Relaxed structures: Ba3Ga5

One point defect at a time was put into Ba3Ga5: Ga vacancy (4-fold site); Ba vacancy (18-fold site). The perfect cell has 32 atoms. Its lattice was held, and the atoms relaxed.

Ba3Ga5 (P63/mmc), relaxed in r2SCAN:
{"group": "P6_3/mmc", "cell": {"a": 5.988, "c": 14.184}, "sites": [["Ba", "2a", 0, 0, 0], ["Ba", "4f", "1/3", "2/3", 0.1255], ["Ga", "4f", "1/3", "2/3", 0.6189], ["Ga", "6h", 0.1497, 0.2995, 0.75]]}

Ba3Ga5 (P63/mmc), relaxed in PBEsol:
{"group": "P6_3/mmc", "cell": {"a": 5.914, "c": 13.919}, "sites": [["Ba", "2a", 0, 0, 0], ["Ba", "4f", "1/3", "2/3", 0.626], ["Ga", "4f", "1/3", "2/3", 0.1157], ["Ga", "6h", 0.1505, 0.3011, 0.25]]}

A neutral Ga vacancy (4-fold site) in Ba3Ga5 (P63/mmc), 32-atom cell, relaxed in r2SCAN:
{"group": "Amm2", "cell": {"a": 28.368, "b": 5.988, "c": 10.371}, "sites": [["Ba", "4c", 0.0609, 0, 0.3258], ["Ba", "4c", 0.1262, 0, 0.0018], ["Ba", "4c", 0.1825, 0, 0.6672], ["Ba", "4c", 0.3101, 0, 0.6683], ["Ba", "4c", 0.3755, 0, 0.0022], ["Ba", "4c", 0.4371, 0, 0.3356], ["Ga", "2b", 0.5, 0, 0.8507], ["Ga", "4c", 0.0566, 0, 0.6607], ["Ga", "4c", 0.1809, 0, 0.3347], ["Ga", "4c", 0.2474, 0, 0.1524], ["Ga", "4c", 0.3138, 0, 0.3343], ["Ga", "4c", 0.4333, 0, 0.6687], ["Ga", "4d", 0, 0.2044, 0.0689], ["Ga", "4e", 0.5, 0.2267, 0.0779], ["Ga", "8f", 0.2471, 0.2265, 0.9257]]}

A neutral Ga vacancy (4-fold site) in Ba3Ga5 (P63/mmc), 32-atom cell, relaxed in PBEsol:
{"group": "Amm2", "cell": {"a": 27.839, "b": 5.914, "c": 10.243}, "sites": [["Ba", "4c", 0.0626, 0, 0.6638], ["Ba", "4c", 0.125, 0, 0.9977], ["Ba", "4c", 0.19, 0, 0.3318], ["Ba", "4c", 0.3169, 0, 0.3326], ["Ba", "4c", 0.3739, 0, 0.9975], ["Ba", "4c", 0.439, 0, 0.676], ["Ga", "2a", 0, 0, 0.1493], ["Ga", "4c", 0.0681, 0, 0.3308], ["Ga", "4c", 0.1844, 0, 0.6658], ["Ga", "4c", 0.2522, 0, 0.8471], ["Ga", "4c", 0.32, 0, 0.665], ["Ga", "4c", 0.4416, 0, 0.3375], ["Ga", "4d", 0, 0.2272, 0.9214], ["Ga", "4e", 0.5, 0.208, 0.9341], ["Ga", "8f", 0.2524, 0.2268, 0.0744]]}

A neutral Ba vacancy (18-fold site) in Ba3Ga5 (P63/mmc), 32-atom cell, relaxed in r2SCAN:
{"group": "P-3m1", "cell": {"a": 5.988, "c": 28.368}, "sites": [["Ba", "1b", 0, 0, 0.5], ["Ba", "2c", 0, 0, 0.253], ["Ba", "2d", "1/3", "2/3", 0.0535], ["Ba", "2d", "1/3", "2/3", 0.1838], ["Ba", "2d", "1/3", "2/3", 0.5635], ["Ba", "2d", "1/3", "2/3", 0.6908], ["Ga", "2d", "1/3", "2/3", 0.306], ["Ga", "2d", "1/3", "2/3", 0.4399], ["Ga", "2d", "1/3", "2/3", 0.8144], ["Ga", "2d", "1/3", "2/3", 0.9288], ["Ga", "6i", 0.141, 0.282, 0.8742], ["Ga", "6i", 0.1517, 0.3034, 0.3732]]}

A neutral Ba vacancy (18-fold site) in Ba3Ga5 (P63/mmc), 32-atom cell, relaxed in PBEsol:
{"group": "P-3m1", "cell": {"a": 5.914, "c": 27.839}, "sites": [["Ba", "1b", 0, 0, 0.5], ["Ba", "2c", 0, 0, 0.2527], ["Ba", "2d", "1/3", "2/3", 0.055], ["Ba", "2d", "1/3", "2/3", 0.1844], ["Ba", "2d", "1/3", "2/3", 0.5632], ["Ba", "2d", "1/3", "2/3", 0.6889], ["Ga", "2d", "1/3", "2/3", 0.3058], ["Ga", "2d", "1/3", "2/3", 0.442], ["Ga", "2d", "1/3", "2/3", 0.8102], ["Ga", "2d", "1/3", "2/3", 0.932], ["Ga", "6i", 0.1444, 0.2888, 0.8734], ["Ga", "6i", 0.152, 0.304, 0.374]]}
